Relaxed crystal structures

FeRe2O8 (C2/m), relaxed in r2SCAN+U+rVV10:
{"group": "C2/m", "cell": {"a": 9.744, "b": 5.896, "c": 5.53, "beta": 91.86}, "sites": [["Fe", "2a", 0, 0, 0], ["Re", "4i", 0.3268, 0, 0.3019], ["O", "4i", 0.1484, 0, 0.2705], ["O", "4i", 0.3664, 0, 0.6055], ["O", "8j", 0.1106, 0.2565, 0.8304]]}

NaFeO2 (Pna21), relaxed in r2SCAN+U+rVV10:
{"group": "Pna2_1", "cell": {"a": 5.662, "b": 7.1, "c": 5.34}, "sites": [["Fe", "4a", 0.0694, 0.1268, 0], ["Na", "4a", 0.4252, 0.1223, 0.4862], ["O", "4a", 0.3887, 0.1604, 0.9173], ["O", "4a", 0.0458, 0.0904, 0.3459]]}

Sr2Fe2O5 (Ima2), relaxed in r2SCAN+U+rVV10:
{"group": "Ima2", "cell": {"a": 15.436, "b": 5.685, "c": 5.521}, "sites": [["Sr", "8c", 0.1087, 0.0163, 0.5], ["Fe", "4a", 0, 0, 0.0049], ["Fe", "4b", 0.25, 0.9326, 0.9651], ["O", "8c", 0.9913, 0.2527, 0.2532], ["O", "8c", 0.1395, 0.0515, 0.0199], ["O", "4b", 0.25, 0.8599, 0.63]]}

CsFeO2 (Pna21), relaxed in r2SCAN+U+rVV10:
{"group": "Pna2_1", "cell": {"a": 5.989, "b": 8.199, "c": 6.038}, "sites": [["Fe", "4a", 0.0418, 0.1271, 0], ["Cs", "4a", 0.4354, 0.123, 0.4967], ["O", "4a", 0.3345, 0.2036, 0.9868], ["O", "4a", 0.0001, 0.0161, 0.2652]]}

RbFeO2 (Pna21), relaxed in r2SCAN+U+rVV10:
{"group": "Pna2_1", "cell": {"a": 5.746, "b": 8.241, "c": 5.697}, "sites": [["Fe", "4a", 0.0341, 0.1245, 0], ["Rb", "4a", 0.4831, 0.1224, 0.4854], ["O", "4a", 0.3338, 0.2021, 0.945], ["O", "4a", 0.0137, 0.0579, 0.3127]]}

CsFeO2 (Ima2), relaxed in r2SCAN+U+rVV10:
{"group": "Ima2", "cell": {"a": 5.947, "b": 8.4, "c": 5.845}, "sites": [["Fe", "4b", 0.25, 0.1268, 0], ["Cs", "4b", 0.25, 0.6274, 0.0045], ["O", "4b", 0.25, 0.1983, 0.3025], ["O", "4a", 0, 0, 0.9433]]}

KFeO2 (Pna21), relaxed in r2SCAN+U+rVV10:
{"group": "Pna2_1", "cell": {"a": 5.619, "b": 8.045, "c": 5.571}, "sites": [["Fe", "4a", 0.0466, 0.1251, 0], ["K", "4a", 0.4724, 0.1235, 0.4784], ["O", "4a", 0.3615, 0.187, 0.9399], ["O", "4a", 0.0198, 0.0662, 0.3234]]}

KFeO2 (P212121), relaxed in r2SCAN+U+rVV10:
{"group": "P2_12_12_1", "cell": {"a": 5.61, "b": 5.617, "c": 7.78}, "sites": [["K", "4a", 0.0125, 0.2093, 0.1275], ["Fe", "4a", 0.0261, 0.2586, 0.6258], ["O", "4a", 0.1214, 0.0316, 0.7862], ["O", "4a", 0.1933, 0.6254, 0.0261]]}

TlFeO2 (Ima2), relaxed in r2SCAN+U+rVV10:
{"group": "Ima2", "cell": {"a": 5.819, "b": 8.074, "c": 5.41}, "sites": [["Tl", "4b", 0.25, 0.1266, 0], ["Fe", "4b", 0.25, 0.6277, 0.0245], ["O", "4a", 0, 0, 0.6315], ["O", "4b", 0.25, 0.6659, 0.6842]]}

RbFeO2 (Ima2), relaxed in r2SCAN+U+rVV10:
{"group": "Ima2", "cell": {"a": 5.845, "b": 8.129, "c": 5.635}, "sites": [["Rb", "4b", 0.25, 0.1341, 0], ["Fe", "4b", 0.25, 0.6281, 0.0114], ["O", "4a", 0, 0, 0.5949], ["O", "4b", 0.25, 0.6772, 0.6876]]}

FeScO3 (R3c), relaxed in r2SCAN+U+rVV10:
{"group": "R3c", "cell": {"a": 5.193, "c": 13.881}, "sites": [["Fe", "6a", 0, 0, 0], ["Sc", "6a", 0, 0, 0.2884], ["O", "18b", 0.0427, 0.3563, 0.0632]]}

BaFe2O4 (Ama2), relaxed in r2SCAN+U+rVV10:
{"group": "Ama2", "cell": {"a": 8.912, "b": 9.234, "c": 5.452}, "sites": [["Ba", "4b", 0.25, 0.5036, 0.95], ["Fe", "8c", 0.0496, 0.1633, 0.9529], ["O", "4a", 0, 0, 0.1392], ["O", "8c", 0.0432, 0.3283, 0.1483], ["O", "4b", 0.25, 0.1467, 0.8684]]}
